Relaxed crystal structures

ErGa2 (P6/mmm), relaxed in PBE:
{"group": "P6/mmm", "cell": {"a": 4.203, "c": 4.038}, "sites": [["Er", "1a", 0, 0, 0], ["Ga", "2d", "1/3", "2/3", 0.5]]}

ErNiGa (Pnma), relaxed in PBE:
{"group": "Pnma", "cell": {"a": 6.782, "b": 4.255, "c": 7.348}, "sites": [["Er", "4c", 0.0185, 0.25, 0.6948], ["Ni", "4c", 0.2858, 0.25, 0.4023], ["Ga", "4c", 0.1738, 0.25, 0.0758]]}

ScNiGa (Pnma), relaxed in PBE:
{"group": "Pnma", "cell": {"a": 6.33, "b": 4.165, "c": 7.233}, "sites": [["Sc", "4c", 0.0156, 0.25, 0.6979], ["Ni", "4c", 0.2729, 0.25, 0.4009], ["Ga", "4c", 0.1779, 0.25, 0.0741]]}

ZrCoGa (Pnma), relaxed in PBE:
{"group": "Pnma", "cell": {"a": 6.344, "b": 4.082, "c": 7.278}, "sites": [["Zr", "4c", 0.0185, 0.25, 0.6841], ["Co", "4c", 0.2533, 0.25, 0.3952], ["Ga", "4c", 0.1553, 0.25, 0.0687]]}

TiCoGa (Pnma), relaxed in PBE:
{"group": "Pnma", "cell": {"a": 5.856, "b": 4.072, "c": 7.031}, "sites": [["Ti", "4c", 0.0163, 0.25, 0.6832], ["Co", "4c", 0.2326, 0.25, 0.4016], ["Ga", "4c", 0.1574, 0.25, 0.0686]]}

HfCoGa (Pnma), relaxed in PBE:
{"group": "Pnma", "cell": {"a": 6.278, "b": 4.067, "c": 7.254}, "sites": [["Hf", "4c", 0.0185, 0.25, 0.6836], ["Co", "4c", 0.2533, 0.25, 0.3914], ["Ga", "4c", 0.1558, 0.25, 0.0668]]}

ScCoGa (Pnma), relaxed in PBE:
{"group": "Pnma", "cell": {"a": 6.268, "b": 4.079, "c": 7.313}, "sites": [["Sc", "4c", 0.0231, 0.25, 0.6837], ["Co", "4c", 0.2637, 0.25, 0.3854], ["Ga", "4c", 0.1593, 0.25, 0.065]]}

ZrNiGa (Pnma), no spin, relaxed in PBE:
{"group": "Pnma", "cell": {"a": 6.537, "b": 4.077, "c": 7.199}, "sites": [["Zr", "4c", 0.0106, 0.25, 0.6918], ["Ni", "4c", 0.2773, 0.25, 0.4044], ["Ga", "4c", 0.1727, 0.25, 0.0782]]}

ScZrCo2Ga2 (Pmn21), relaxed in PBE:
{"group": "Pmn2_1", "cell": {"a": 4.109, "b": 6.241, "c": 7.297}, "sites": [["Zr", "2a", 0, 0.7772, 0.684], ["Sc", "2a", 0, 0.2732, 0.8185], ["Co", "2a", 0, 0.0135, 0.3878], ["Co", "2a", 0, 0.4981, 0.1144], ["Ga", "2a", 0, 0.9017, 0.0674], ["Ga", "2a", 0, 0.4081, 0.4391]]}

ScZrCoNiGa2 (Pmn21), no spin, relaxed in PBE:
{"group": "Pmn2_1", "cell": {"a": 4.137, "b": 6.355, "c": 7.203}, "sites": [["Zr", "2a", 0, 0.7746, 0.684], ["Sc", "2a", 0, 0.2652, 0.8072], ["Co", "2a", 0, 0.0119, 0.395], ["Ni", "2a", 0, 0.519, 0.1005], ["Ga", "2a", 0, 0.9186, 0.0678], ["Ga", "2a", 0, 0.412, 0.4268]]}

Zr2FeNiGa2 (Pmn21), relaxed in PBE:
{"group": "Pmn2_1", "cell": {"a": 4.103, "b": 6.395, "c": 7.275}, "sites": [["Zr", "2a", 0, 0.7695, 0.68], ["Zr", "2a", 0, 0.2602, 0.805], ["Fe", "2a", 0, -0.0058, 0.3948], ["Ni", "2a", 0, 0.5255, 0.0992], ["Ga", "2a", 0, 0.9197, 0.0641], ["Ga", "2a", 0, 0.4068, 0.4219]]}

HfNi3Ga2 (P-3m1), relaxed in PBE:
{"group": "P-3m1", "cell": {"a": 4.233, "c": 5.268}, "sites": [["Hf", "1a", 0, 0, 0], ["Ni", "1b", 0, 0, 0.5], ["Ni", "2d", "1/3", "2/3", 0.8127], ["Ga", "2d", "1/3", "2/3", 0.3281]]}
